Relaxed point defects in GaCdPS (Pca21)

Each is one defect in a periodic cell, named by the atoms that it adds and removes. Nearby atoms may have rearranged, and its site needn't be the most stable one. Unless it was free, the lattice is the bulk crystal's, which may come from another functional.

Cd in place of one S atom (Cd13Ga12P12S11, charge -2), loosely relaxed in r2SCAN:
48
Lattice="-6.8874 0 6.4959 0 -8.072 6.4959 6.8874 8.072 6.4959" pbc="T T T"
P 0.708 0.681 2.244
Ga -0.579 -0.933 3.277
P -0.647 -0.905 5.613
P -4.105 0.924 5.555
P 2.736 0.871 5.552
S -0.538 2.848 5.702
S -0.501 -5.31 5.752
S 3.305 5.099 6.323
Ga -2.842 -0.846 6.438
Ga 0.556 0.951 6.433
Cd 4.113 2.692 6.584
Cd 0.256 -3.028 6.768
P -2.753 -0.794 8.798
P 0.692 1.165 8.766
S 0.389 5.261 8.826
P 4.05 -0.958 8.866
P 4.151 7.256 8.879
S -3.051 -5.128 9.039
S -6.437 -2.951 9.12
S -3.041 2.946 9.109
S 3.897 2.875 9.146
Cd 0.504 -2.884 9.428
Cd -0.46 -5.326 9.472
Ga -0.523 -0.633 9.582
Cd 2.823 5.206 9.599
Ga -4.032 -7.138 9.707
Ga -4.04 0.908 9.688
Ga 2.823 0.853 9.699
Cd -0.565 3.077 9.727
Cd -3.915 -2.807 9.815
Cd 3.008 -2.913 10.255
P -0.789 -0.814 12.008
P 2.767 0.795 12.057
S 3.017 5.195 12.248
S -0.343 2.894 12.307
S -4.034 -2.893 12.378
Cd 0.692 -2.907 12.359
Ga -6.275 -7.253 12.9
Ga 0.581 0.81 12.939
Cd -2.939 -5.117 13.037
Ga -2.918 -0.92 12.988
Ga 4.149 -0.84 13.028
Cd 3.902 2.874 12.958
Cd 0.564 5.188 13.06
P 0.684 0.852 15.283
Ga -0.614 -0.901 16.134
Cd -0.511 2.831 16.215
P -0.632 -0.929 18.507

Cd in place of one S atom (Cd13Ga12P12S11, charge -4), loosely relaxed in r2SCAN:
48
Lattice="-6.8874 0 6.4959 0 -8.072 6.4959 6.8874 8.072 6.4959" pbc="T T T"
P 0.518 0.873 2.33
Ga -0.631 -0.912 3.302
P -0.632 -0.918 5.649
P -4.115 0.924 5.613
P 2.736 0.874 5.621
S -0.433 -5.236 5.748
S -0.517 2.789 5.882
S 3.208 5.114 6.139
Ga -2.817 -0.834 6.502
Ga 0.569 0.897 6.538
Cd 0.756 -2.957 6.596
Cd 4.051 2.785 6.606
P -2.889 -0.703 8.832
S -3.558 -5.218 8.859
P 4.013 -0.985 8.895
P 0.689 1.125 8.864
P 4.074 7.193 8.921
S 0.342 5.218 8.951
Cd 0.178 -2.935 9.135
S -6.397 -2.84 9.236
S -2.992 2.917 9.217
S 3.898 2.865 9.188
Cd -0.869 -5.308 9.701
Ga -0.64 -0.628 9.652
Ga -4.197 0.947 9.742
Cd 2.77 5.156 9.669
Ga -4.146 -7.227 9.758
Ga 2.813 0.815 9.753
Cd -2.549 -3.008 9.901
Cd 2.702 -2.977 9.917
Cd -0.521 3.035 9.896
Cd 0.611 -2.924 11.939
P -0.715 -0.71 12.088
P 2.785 0.804 12.107
S -3.679 -2.899 12.21
S 3.032 5.205 12.293
S -0.329 2.961 12.468
Cd 4.003 2.877 12.915
Ga -6.314 -7.188 12.965
Ga -2.824 -0.879 13.029
Ga 4.095 -0.897 13.069
Ga 0.619 0.872 13.066
Cd -2.927 -5.15 13.168
Cd 0.623 5.256 13.228
P 0.566 0.785 15.406
Ga -0.691 -0.978 16.24
Cd -0.457 2.937 16.194
P -0.647 -0.917 18.617

Cd in place of one S atom (Cd13Ga12P12S11, charge -1, atomic moments summing to 0.5 μB), relaxed in r2SCAN:
48
Lattice="-6.8874 0 6.4959 0 -8.072 6.4959 6.8874 8.072 6.4959" pbc="T T T"
P 0.71 0.761 2.259
Ga -0.578 -0.905 3.264
P -0.643 -0.905 5.606
P -4.084 0.931 5.554
P 2.753 0.868 5.56
S -0.493 2.871 5.674
S -0.493 -5.302 5.751
S 3.333 5.098 6.292
Ga -2.838 -0.851 6.422
Ga 0.566 0.934 6.421
Cd 4.128 2.694 6.589
Cd 0.247 -3.036 6.737
P -2.817 -0.832 8.792
P 0.68 1.045 8.778
S 0.405 5.238 8.825
P 4.073 -0.952 8.852
P 4.153 7.268 8.869
S -3.101 -5.103 9.017
S -6.473 -2.927 9.103
S -3.011 2.94 9.108
S 3.866 2.869 9.141
Cd 0.539 -2.861 9.423
Cd -0.6 -5.336 9.498
Cd 2.838 5.218 9.611
Ga -4.034 -7.139 9.707
Ga -0.683 -0.59 9.686
Ga 2.835 0.836 9.708
Ga -4.039 0.93 9.7
Cd 6.352 2.833 9.71
Cd -0.518 3.041 9.718
Cd -3.987 -2.82 9.84
Cd 3.057 -2.906 10.229
P -0.772 -0.837 12.049
P 2.774 0.79 12.056
S 3.025 5.2 12.246
S -0.332 2.883 12.298
S -4.038 -2.908 12.394
Cd 0.749 -2.897 12.394
Ga -6.256 -7.235 12.898
Ga 0.602 0.825 12.949
Cd 3.903 2.878 12.927
Cd -2.909 -5.117 13.031
Ga -2.929 -0.938 12.986
Ga 4.164 -0.837 13.021
Cd 0.568 5.183 13.044
P 0.686 0.856 15.29
Ga -0.595 -0.913 16.137
P -0.612 -0.919 18.511

Cd in place of one S atom (Cd13Ga12P12S11, charge -3, atomic moments summing to 0.5 μB), relaxed in r2SCAN:
48
Lattice="-6.8874 0 6.4959 0 -8.072 6.4959 6.8874 8.072 6.4959" pbc="T T T"
P 0.537 0.926 2.341
Ga -0.627 -0.899 3.266
P -0.66 -0.874 5.612
P -4.119 0.919 5.598
P 2.755 0.866 5.629
S -0.403 -5.181 5.783
S -0.508 2.798 5.942
S 3.246 5.104 6.118
Ga -2.835 -0.844 6.478
Ga 0.58 0.884 6.53
Cd 0.663 -2.852 6.592
Cd 4.079 2.777 6.614
P -2.907 -0.747 8.826
S -3.532 -5.224 8.852
P 4.037 -0.985 8.882
P 0.699 1.069 8.862
S 0.361 5.217 8.93
P 4.077 7.195 8.904
Cd 0.166 -2.943 9.179
S -6.384 -2.819 9.216
S -3.015 2.917 9.215
S 3.897 2.859 9.187
Ga -4.151 -7.231 9.738
Ga -0.728 -0.546 9.684
Cd 2.786 5.157 9.677
Cd -0.923 -5.33 9.8
Ga 2.84 0.81 9.757
Ga -4.185 0.948 9.76
Cd -0.517 3.036 9.844
Cd 2.727 -2.945 9.935
Cd -2.595 -3.035 9.952
Cd 0.662 -2.969 11.99
P -0.71 -0.768 12.061
P 2.802 0.799 12.101
S -3.756 -2.917 12.252
S 3.032 5.198 12.29
S -0.32 2.931 12.425
Cd 4.016 2.876 12.902
Ga -6.307 -7.163 12.965
Ga -2.841 -0.914 13.019
Ga 0.631 0.856 13.032
Ga 4.112 -0.899 13.058
Cd -2.943 -5.166 13.165
Cd 0.611 5.237 13.205
P 0.563 0.797 15.382
Ga -0.669 -0.977 16.236
Cd -0.447 2.955 16.211
P -0.629 -0.903 18.613

Cd in place of one P atom (Cd13Ga12P11S12, charge +1), loosely relaxed in r2SCAN:
48
Lattice="-6.8874 0 6.4959 0 -8.072 6.4959 6.8874 8.072 6.4959" pbc="T T T"
Cd 0.641 0.85 2.178
Ga -0.605 -1.076 3.479
S -0.461 -5.016 5.483
P -4.112 0.889 5.471
P 2.83 0.832 5.742
P -0.691 -0.937 5.761
S -0.374 2.865 5.923
S 3.079 5.147 5.88
Cd 0.588 -2.961 6.535
Ga -2.934 -0.87 6.468
Ga 0.624 0.826 6.53
Cd 4.054 2.881 6.534
P 4.111 -0.961 8.831
P -2.825 -0.946 8.833
P 4.239 7.176 8.795
S -3.008 -5.21 8.939
P 0.661 0.837 8.863
S -6.427 -2.884 9.025
S 0.437 -2.943 9.101
S -3.104 2.805 9.13
S 3.833 2.884 9.074
S 0.452 5.11 9.085
Ga -3.985 -7.249 9.638
Ga -0.623 -0.914 9.712
Ga 2.866 0.828 9.691
Cd -3.995 -2.973 9.78
Cd 2.929 -2.942 9.829
Cd -0.563 2.843 9.768
Cd 2.938 5.194 9.754
Cd -0.799 -4.918 9.995
Ga -3.918 0.762 9.971
P 2.811 0.837 12.033
P -0.659 -0.915 12.059
S -3.828 -2.982 12.345
S -0.37 2.906 12.332
S 3.02 5.171 12.32
Ga -6.37 -6.955 12.704
Cd 4.041 2.875 12.842
Ga 4.126 -0.891 12.908
Ga 0.637 0.853 12.899
Cd 0.542 5.271 12.928
Cd 0.607 -2.86 13.031
Ga -2.804 -0.981 13
Cd -2.896 -5.279 13.054
P 0.722 0.781 15.234
Cd -0.531 2.82 15.948
Ga -0.586 -0.946 16.145
P -0.632 -0.812 18.463

Cd in place of one P atom (Cd13Ga12P11S12, charge +3), relaxed in r2SCAN:
48
Lattice="-6.8874 0 6.4959 0 -8.072 6.4959 6.8874 8.072 6.4959" pbc="T T T"
Cd 0.714 0.855 2.292
Ga -0.863 -1.263 3.386
P -4.032 0.875 5.542
P -0.654 -0.927 5.641
P 2.835 0.862 5.639
S -0.408 -5.174 5.799
S -0.377 2.874 5.892
S 3.052 5.132 5.866
Cd 0.624 -2.912 6.528
Ga -2.857 -0.928 6.465
Ga 0.633 0.86 6.456
Cd 4.05 2.886 6.56
P -2.767 -0.94 8.817
P 4.093 -0.916 8.812
P 0.678 0.84 8.795
P 4.069 7.165 8.777
S -3.065 -5.19 9.001
S -6.433 -2.899 9.038
S 0.429 -2.936 9.076
S -3.006 2.933 9.089
S 3.851 2.905 9.103
S 0.42 5.15 9.073
Ga -4.048 -7.208 9.666
Ga -0.562 -0.905 9.724
Ga 2.855 0.857 9.685
Cd -0.474 2.859 9.747
Cd 6.32 2.857 9.654
Cd -3.982 -2.912 9.817
Cd 2.893 -2.867 9.834
Cd 2.852 5.15 9.774
Ga -3.584 0.909 9.903
Cd -0.82 -4.888 9.978
P 2.774 0.844 12.031
P -0.649 -0.898 12.066
Ga -6.307 -7.189 12.338
S -3.822 -2.946 12.347
S -0.394 2.878 12.309
S 3.06 5.148 12.334
Ga 4.02 -0.906 12.903
Ga 0.611 0.873 12.935
Cd 3.98 2.833 12.92
Cd 0.59 5.14 12.945
Cd -2.864 -5.2 13.038
Cd 0.592 -2.855 13.02
Ga -2.8 -0.939 12.971
P 0.662 0.842 15.3
Ga -0.621 -0.936 16.139
P -0.692 -0.972 18.523

Cd in place of one P atom (Cd13Ga12P11S12, charge -1), loosely relaxed in r2SCAN:
48
Lattice="-6.8874 0 6.4959 0 -8.072 6.4959 6.8874 8.072 6.4959" pbc="T T T"
Cd 0.779 0.584 2.113
Ga -0.543 -1.109 3.316
P -4.133 0.903 5.429
S -0.491 -5.083 5.605
P -0.752 -0.901 5.675
P 2.791 0.943 5.735
S 3 5.168 5.816
S -0.438 2.886 5.894
Cd 0.505 -2.901 6.508
Ga -2.934 -0.802 6.519
Ga 0.565 0.86 6.506
Cd 4.012 2.951 6.606
P 4.106 -0.864 8.797
P 4.164 7.095 8.791
P -3.023 -0.691 8.893
P 0.621 0.853 8.856
S 0.451 5.128 9.038
S -2.733 -5.194 9.076
S -6.448 -3.142 9.094
S 0.325 -2.83 9.077
S 3.791 2.927 9.146
S -2.896 3.086 9.07
Ga -3.886 -7.206 9.611
Cd -3.945 -2.945 9.701
Cd 2.832 -2.807 9.749
Ga -0.774 -0.818 9.708
Ga 2.821 0.865 9.707
Cd -0.477 2.888 9.804
Cd -0.101 -5.215 9.852
Cd 2.878 5.237 9.853
Ga -4.105 1.294 9.955
P -0.707 -0.871 12.061
P 2.784 0.874 12.059
S -3.892 -2.895 12.314
S -0.409 2.92 12.365
S 2.988 5.198 12.42
Ga -6.37 -7.079 12.715
Ga 4.067 -0.9 12.93
Ga 0.605 0.873 12.931
Cd -2.958 -5.213 12.977
Cd 0.525 -2.875 12.98
Ga -2.865 -0.886 12.963
Cd 4.015 2.884 13.006
Cd 0.5 5.293 13.061
P 0.763 0.755 15.255
Ga -0.594 -0.968 16.127
Cd -0.583 2.68 16.072
P -0.693 -0.874 18.432

Cd in place of one P atom (Cd13Ga12P11S12, charge -3), loosely relaxed in r2SCAN:
48
Lattice="-6.8874 0 6.4959 0 -8.072 6.4959 6.8874 8.072 6.4959" pbc="T T T"
Cd 0.827 0.651 2.131
Ga -0.663 -0.907 3.322
P -4.128 0.907 5.436
S -0.561 -5.034 5.584
P 2.864 0.893 5.621
P -0.708 -0.897 5.688
S -0.395 2.861 5.808
S 3.066 5.107 5.823
Ga 0.641 0.866 6.443
Ga -2.881 -0.807 6.535
Cd 4.144 2.853 6.53
Cd 0.494 -2.921 6.577
P 4.102 -0.957 8.763
P 0.711 0.764 8.813
P 4.068 7.09 8.787
P -2.717 -0.884 8.895
S -3.169 -5.107 9.005
S 0.425 5.043 9.039
S 0.464 -3.069 9.145
S -2.754 2.949 9.08
S 3.788 2.888 9.094
S -6.609 -3.099 9.25
Ga -3.996 -7.226 9.609
Cd -0.644 -5.509 9.648
Cd 2.94 -2.977 9.745
Ga -0.533 -1.04 9.658
Ga 2.878 0.811 9.679
Cd -4.13 -2.813 9.77
Ga -3.925 0.982 9.753
Cd -0.379 2.745 9.911
Cd 2.835 5.198 9.852
P -0.65 -0.962 12.034
P 2.786 0.817 12.032
S -3.895 -2.946 12.35
S -0.273 2.927 12.429
S 2.955 5.244 12.404
Ga -6.408 -7.011 12.742
Ga -2.838 -0.925 12.917
Ga 4.091 -0.928 12.922
Ga 0.587 0.838 12.887
Cd -2.874 -5.255 13.003
Cd 0.578 -2.95 12.982
Cd 3.928 2.894 12.96
Cd 0.859 6.245 13.627
P 0.694 0.688 15.225
Cd -0.579 2.651 16.043
Ga -0.62 -1.037 16.104
P -0.705 -0.825 18.387

Cd in place of one P atom (Cd13Ga12P11S12, charge +2, atomic moments summing to 0.5 μB), relaxed in r2SCAN:
48
Lattice="-6.8874 0 6.4959 0 -8.072 6.4959 6.8874 8.072 6.4959" pbc="T T T"
Cd 0.697 0.812 2.227
Ga -0.778 -1.178 3.427
P -4.069 0.879 5.501
S -0.428 -5.104 5.643
P -0.668 -0.934 5.697
P 2.839 0.851 5.693
S -0.37 2.868 5.925
S 3.06 5.14 5.87
Cd 0.604 -2.943 6.53
Ga -2.89 -0.894 6.464
Ga 0.635 0.84 6.49
Cd 4.057 2.888 6.548
P -2.8 -0.933 8.824
P 4.101 -0.936 8.817
P 0.671 0.834 8.825
P 4.133 7.168 8.775
S -3.026 -5.205 8.971
S -6.433 -2.874 9.026
S 0.428 -2.951 9.088
S -3.047 2.883 9.104
S 3.842 2.898 9.089
S 0.429 5.142 9.08
Ga -4.026 -7.226 9.651
Ga -0.594 -0.915 9.712
Ga 2.862 0.842 9.687
Cd -0.513 2.852 9.748
Cd -3.986 -2.941 9.796
Cd 2.906 -2.896 9.832
Cd 2.882 5.169 9.765
Ga -3.74 0.863 9.936
Cd -0.803 -4.917 10.008
P 2.793 0.843 12.031
P -0.651 -0.904 12.056
S -3.824 -2.962 12.342
S -0.382 2.89 12.311
S 3.041 5.163 12.328
Ga -6.326 -7.106 12.611
Ga 4.073 -0.901 12.894
Ga 0.625 0.866 12.915
Cd 4.016 2.857 12.876
Cd 0.56 5.201 12.925
Cd -2.881 -5.241 13.04
Cd 0.599 -2.851 13.028
Ga -2.798 -0.96 12.983
P 0.687 0.823 15.262
Ga -0.607 -0.924 16.14
Cd -0.548 2.845 16.063
P -0.662 -0.896 18.485

Cd in place of one P atom (Cd13Ga12P11S12, charge -2, atomic moments summing to 0.5 μB), loosely relaxed in r2SCAN:
48
Lattice="-6.8874 0 6.4959 0 -8.072 6.4959 6.8874 8.072 6.4959" pbc="T T T"
Cd 0.739 0.939 2.247
Ga -0.685 -0.8 3.292
P -4.115 0.893 5.455
S -0.485 -5.073 5.578
P 2.849 0.892 5.633
P -0.718 -0.906 5.669
S 3.049 5.143 5.832
S -0.42 2.896 5.942
Ga 0.63 0.851 6.448
Ga -2.881 -0.81 6.53
Cd 0.491 -2.92 6.554
Cd 4.039 2.881 6.555
P 4.106 -0.94 8.798
P 0.714 0.794 8.817
P 4.05 7.135 8.783
P -2.77 -0.814 8.885
S -3.183 -5.094 9.003
S 0.408 -2.991 9.135
S -6.549 -2.895 9.085
S 3.816 2.91 9.107
S -2.761 3.014 9.11
S 0.46 5.134 9.07
Ga -4.027 -7.211 9.627
Ga -0.585 -0.953 9.682
Ga 2.881 0.831 9.685
Cd 2.893 -2.936 9.76
Cd -4.098 -2.775 9.764
Ga -3.938 1.07 9.777
Cd -0.359 2.821 9.804
Cd 2.894 5.208 9.839
Cd -0.765 -5.235 9.886
P 2.8 0.853 12.037
P -0.657 -0.902 12.054
S -3.888 -2.917 12.346
S -0.35 2.922 12.371
S 3.008 5.202 12.392
Ga -6.348 -7.067 12.812
Ga 4.082 -0.901 12.933
Ga 0.625 0.853 12.931
Cd -2.943 -5.238 13.049
Cd 0.575 -2.882 13.01
Ga -2.835 -0.899 12.957
Cd 4.017 2.884 12.953
Cd 0.53 5.315 13.054
P 0.661 0.782 15.264
Cd -0.529 2.836 16.039
Ga -0.62 -0.974 16.157
P -0.675 -0.85 18.46

Cd in place of one Ga atom (Cd13Ga11P12S12, charge -1), loosely relaxed in r2SCAN:
48
Lattice="-6.8874 0 6.4959 0 -8.072 6.4959 6.8874 8.072 6.4959" pbc="T T T"
P 0.667 0.885 2.451
Ga -0.585 -0.884 3.248
P -3.963 0.892 5.487
P -0.632 -0.876 5.601
P 2.802 0.884 5.595
S -0.517 -4.978 5.761
S 2.977 5.122 5.847
S -0.382 2.924 5.867
Ga -2.812 -0.863 6.444
Cd 0.561 -2.852 6.549
Ga 0.617 0.895 6.458
Cd 4.015 2.875 6.53
P -2.792 -0.869 8.817
P 4.094 -0.897 8.802
P 0.664 0.86 8.815
P 4.14 7.171 8.778
S -3.034 -5.142 9.03
S -6.473 -2.9 9.072
S 0.4 -2.902 9.121
S -3.026 2.915 9.089
S 3.848 2.908 9.089
S 0.428 5.139 9.07
Ga -3.985 -7.202 9.668
Ga -0.62 -0.89 9.705
Ga -4.053 0.884 9.747
Ga 2.841 0.869 9.7
Cd 6.353 2.857 9.743
Cd -0.579 -5.213 9.799
Cd -4.002 -2.878 9.759
Cd 2.888 -2.887 9.78
Cd -0.549 2.853 9.76
Cd 2.907 5.213 9.78
P -0.677 -0.867 12.064
P 2.77 0.856 12.053
S -3.845 -2.912 12.335
S -0.399 2.891 12.331
S 3.001 5.2 12.342
Cd -6.287 -7.188 12.933
Ga 4.029 -0.932 12.913
Cd -2.865 -5.201 13.009
Cd 0.525 -2.855 13.015
Ga -2.847 -0.887 12.955
Ga 0.604 0.876 12.963
Cd 3.968 2.894 12.957
Cd 0.524 5.219 13.005
P 0.682 0.843 15.313
Ga -0.616 -0.933 16.176
P -0.761 -0.995 18.476

Ga in place of one S atom (Cd12Ga13P12S11, charge +1), loosely relaxed in r2SCAN:
48
Lattice="-6.8874 0 6.4959 0 -8.072 6.4959 6.8874 8.072 6.4959" pbc="T T T"
P 0.775 0.801 2.281
Ga -0.599 -0.894 3.175
P -0.659 -0.798 5.557
P -4.069 0.87 5.585
P 2.802 0.886 5.588
S -0.392 -5.237 5.743
S 2.965 5.2 5.744
Cd 0.636 -2.915 5.895
S -0.409 2.941 5.899
Ga -2.832 -0.895 6.475
Ga 0.642 0.928 6.523
Cd 3.959 2.955 6.477
Ga -1.102 -2.976 8.189
P 4.107 7.159 8.805
P -2.564 -0.911 8.853
P 3.996 -0.926 8.856
P 0.66 0.996 8.875
S -2.976 -5.207 9.129
S 3.864 2.972 9.057
S -6.422 -2.915 9.161
S -3.199 3.049 9.155
S 0.399 5.161 9.184
Ga -4.053 -7.259 9.728
Cd 2.158 -2.642 9.689
Ga -3.969 0.934 9.745
Ga 2.865 0.958 9.696
Cd -3.929 -2.867 9.761
Ga -0.232 -0.955 9.822
Cd -0.702 2.922 9.812
Cd 2.882 5.201 9.84
Cd -0.537 -5.478 9.917
P -0.642 -0.861 12.143
P 2.787 0.903 12.062
S -3.772 -2.915 12.336
S -0.423 2.91 12.38
S 3.038 5.154 12.412
Ga -6.256 -7.219 12.911
Ga 4.006 -0.896 12.932
Ga -2.823 -0.845 13.009
Ga 0.624 0.901 12.983
Cd 4.029 2.847 13.02
Cd 0.533 5.189 13.036
Cd -2.9 -5.215 13.116
Cd 0.575 -2.818 13.147
P 0.661 0.81 15.33
Ga -0.685 -0.929 16.233
Cd -0.567 2.812 16.153
P -0.683 -0.891 18.591

Ga in place of one S atom (Cd12Ga13P12S11, charge +3), relaxed in r2SCAN:
48
Lattice="-6.8874 0 6.4959 0 -8.072 6.4959 6.8874 8.072 6.4959" pbc="T T T"
P 0.669 0.793 2.284
Ga -0.635 -0.95 3.181
P -4.136 0.852 5.539
P -0.706 -0.849 5.559
P 2.768 0.869 5.572
S -0.43 2.919 5.799
S -0.46 -5.223 5.864
S 3.04 5.12 5.913
Cd 0.505 -2.955 6.107
Ga -2.89 -0.906 6.412
Ga 0.578 0.913 6.389
Cd 4.027 2.82 6.563
Ga 1.414 -1.694 8.557
P -2.859 -0.933 8.782
P 4.04 -0.875 8.822
P 0.695 0.814 8.789
P 4.075 7.163 8.823
S -2.969 2.786 9.039
S 0.37 5.16 9.028
S -3.075 -5.17 9.075
S 3.816 2.918 9.104
S -6.497 -2.961 9.157
Ga -4.079 -7.223 9.691
Ga -4.099 0.834 9.73
Cd -0.752 -5.575 9.834
Cd -4.017 -2.926 9.801
Ga 2.879 0.941 9.802
Cd 6.285 2.81 9.782
Cd -0.513 2.908 9.795
Cd 2.841 5.198 9.803
Ga -0.924 -0.48 9.855
Cd 3.446 -3.067 9.977
P -0.687 -0.863 12.092
P 2.765 0.853 12.109
S -0.406 2.891 12.328
S -3.847 -2.945 12.375
S 2.992 5.152 12.358
Ga -6.293 -7.227 12.925
Ga -2.877 -0.903 12.933
Cd -2.916 -5.258 12.97
Cd 0.557 -2.885 12.968
Ga 4.042 -0.895 12.981
Ga 0.599 0.899 12.98
Cd 3.949 2.882 13.008
Cd 0.532 5.181 13.079
P 0.626 0.848 15.315
Ga -0.585 -0.919 16.243
P -0.687 -0.92 18.579

Ga in place of one S atom (Cd12Ga13P12S11, charge +5), loosely relaxed in r2SCAN:
48
Lattice="-6.8874 0 6.4959 0 -8.072 6.4959 6.8874 8.072 6.4959" pbc="T T T"
P 0.633 0.744 2.313
Ga -0.668 -0.977 3.219
P -0.732 -0.793 5.632
P -4.133 0.833 5.564
P 2.722 0.792 5.652
S -0.515 3.066 5.678
S -0.43 -5.224 5.889
Cd 0.512 -2.957 5.932
S 3.086 5.073 5.928
Ga 0.408 1.14 6.341
Ga -2.934 -0.942 6.469
Cd 4.029 2.773 6.624
Ga 1.847 -0.862 7.529
P -2.864 -0.977 8.83
P 3.959 -0.908 8.791
P 0.683 0.857 8.756
P 4.036 7.123 8.875
S 0.371 5.097 9.047
S -3.185 -5.219 9.062
S -3.048 2.748 9.123
S 3.817 2.914 9.142
S -6.513 -2.989 9.265
Cd -0.85 -5.609 9.726
Cd -4.01 -2.979 9.833
Ga -0.896 -0.499 9.802
Ga -4.15 0.755 9.76
Ga 2.884 0.969 9.85
Cd 6.271 2.756 9.81
Cd -0.624 2.939 9.887
Cd 2.832 5.162 9.874
Cd 3.357 -3.044 9.976
P -0.527 -0.885 12.018
P 2.808 0.828 12.145
P -0.682 7.12 12.13
S -3.812 -2.932 12.443
S -0.41 2.856 12.387
S 2.976 5.128 12.414
Ga -2.626 -0.941 12.886
Ga -6.278 -7.248 12.952
Cd 0.65 -2.893 13.016
Ga 4.049 -0.939 13.03
Ga 0.649 0.896 12.994
Cd 3.979 2.875 13.007
Cd -2.953 -5.286 13.053
Cd 0.526 5.148 13.163
P 0.569 0.786 15.326
Ga 2.764 0.796 16.219
Ga -0.522 -1.005 16.309

Ga in place of one S atom (Cd12Ga13P12S11, charge -1), relaxed in r2SCAN:
48
Lattice="-6.8874 0 6.4959 0 -8.072 6.4959 6.8874 8.072 6.4959" pbc="T T T"
P 0.692 0.763 2.267
Ga -0.581 -0.91 3.259
P -4.107 0.912 5.547
P 2.761 0.871 5.537
P -0.652 -0.893 5.61
S -0.462 2.905 5.641
S -0.502 -5.297 5.752
S 3.162 5.116 6.132
Ga -2.85 -0.851 6.44
Ga 0.576 0.957 6.41
Cd 4.059 2.756 6.569
Cd 0.174 -3.033 6.799
P 4.092 -0.93 8.83
P -2.781 -0.848 8.8
P 0.689 1.086 8.756
P 4.145 7.228 8.85
S 0.416 5.222 8.957
S -3.013 -5.131 9.057
S -6.447 -2.924 9.112
S -2.992 2.906 9.061
S 3.891 2.891 9.124
Cd -0.386 -5.152 9.401
Ga 0.599 -2.763 9.423
Ga -0.556 -0.707 9.564
Ga -4.012 -7.15 9.696
Ga -4.033 0.896 9.673
Ga 2.838 0.859 9.677
Cd 2.876 5.203 9.689
Cd -3.952 -2.847 9.849
Cd -0.546 2.988 9.769
Cd 3.018 -2.938 10.077
P -0.757 -0.866 11.993
P 2.759 0.803 12.037
S -0.372 2.883 12.33
S 3.026 5.178 12.288
S -4.065 -2.905 12.425
Cd 0.569 -2.889 12.794
Ga -6.279 -7.246 12.915
Ga 0.583 0.81 12.93
Cd -2.897 -5.129 12.976
Ga -2.914 -0.935 12.957
Ga 4.105 -0.869 12.996
Cd 3.901 2.851 12.979
Cd 0.566 5.182 13.052
P 0.697 0.85 15.278
Ga -0.597 -0.888 16.163
Cd -0.509 2.841 16.201
P -0.647 -0.931 18.526

Ga in place of one S atom (Cd12Ga13P12S11, charge -3), relaxed in r2SCAN:
48
Lattice="-6.8874 0 6.4959 0 -8.072 6.4959 6.8874 8.072 6.4959" pbc="T T T"
P 0.58 0.856 2.325
Ga -0.603 -0.895 3.284
P -0.6 -0.967 5.626
P -4.088 0.899 5.582
P 2.768 0.879 5.583
S -0.361 -5.187 5.789
S -0.469 2.78 5.908
S 3.224 5.136 5.989
Ga -2.794 -0.858 6.466
Ga 0.6 0.852 6.516
Cd 4.055 2.822 6.549
Cd 0.76 -2.91 6.785
P 4.105 -0.914 8.846
P -2.857 -0.738 8.809
P 0.664 0.942 8.855
S 0.395 5.207 8.932
P 4.11 7.202 8.876
S -3.229 -5.188 8.986
S -6.47 -2.917 9.122
S -2.993 2.945 9.149
S 3.871 2.886 9.132
Ga 0.191 -2.971 9.224
Ga -4.094 -7.199 9.726
Cd -0.704 -5.222 9.736
Cd 2.689 -2.87 9.721
Cd -3.906 -2.828 9.701
Ga -0.647 -0.838 9.686
Ga 2.827 0.822 9.724
Ga -4.132 0.968 9.703
Cd -0.488 2.97 9.746
Cd 2.804 5.186 9.684
Cd 6.356 2.84 9.759
Cd 0.654 -2.954 11.925
P -0.674 -0.763 12.084
P 2.825 0.846 12.087
S -3.724 -2.89 12.237
S 3.045 5.185 12.305
S -0.338 2.928 12.356
Cd 4.056 2.887 12.95
Ga -6.276 -7.189 12.964
Ga -2.797 -0.857 12.988
Ga 4.106 -0.897 13.014
Ga 0.643 0.885 12.992
Cd -2.899 -5.168 13.093
Cd 0.575 5.221 13.065
P 0.642 0.831 15.338
Ga -0.604 -0.953 16.189
P -0.628 -0.878 18.567

Ga in place of one S atom (Cd12Ga13P12S11, charge +2, atomic moments summing to 0.5 μB), loosely relaxed in r2SCAN:
48
Lattice="-6.8874 0 6.4959 0 -8.072 6.4959 6.8874 8.072 6.4959" pbc="T T T"
P 0.687 0.797 2.284
Ga -0.631 -0.941 3.17
P -0.695 -0.846 5.534
P -4.119 0.843 5.552
P 2.776 0.866 5.566
S -0.418 2.934 5.794
S -0.413 -5.172 5.88
S 3.021 5.117 5.948
Cd 0.623 -2.896 6.143
Ga -2.859 -0.911 6.434
Ga 0.59 0.917 6.396
Cd 4.023 2.813 6.575
Ga 1.268 -1.615 8.498
P -2.783 -0.899 8.796
P 4.006 -0.895 8.828
P 0.67 0.861 8.78
P 4.073 7.156 8.822
S -3.067 -5.194 9.046
S -3.052 2.846 9.037
S -6.491 -2.953 9.13
S 3.845 2.92 9.122
S 0.351 5.121 9.1
Ga -4.075 -7.236 9.704
Cd -3.989 -2.905 9.692
Ga -4.062 0.831 9.72
Cd -0.733 -5.557 9.831
Ga 2.845 0.941 9.76
Cd 6.319 2.818 9.798
Cd -0.616 2.854 9.82
Cd 2.836 5.19 9.806
Ga -0.746 -0.769 9.871
Cd 3.197 -3.021 9.976
P 2.756 0.853 12.087
S -3.758 -2.964 12.243
P -0.699 -0.855 12.163
S -0.409 2.898 12.349
S 3.007 5.147 12.366
Ga -6.285 -7.204 12.928
Cd -2.9 -5.25 12.968
Cd 0.53 -2.862 13.039
Ga -2.901 -0.92 12.952
Ga 4.03 -0.891 12.977
Ga 0.599 0.901 12.998
Cd 3.98 2.863 12.976
Cd 0.533 5.198 13.052
P 0.626 0.83 15.337
Ga -0.63 -0.939 16.241
P -0.692 -0.894 18.584
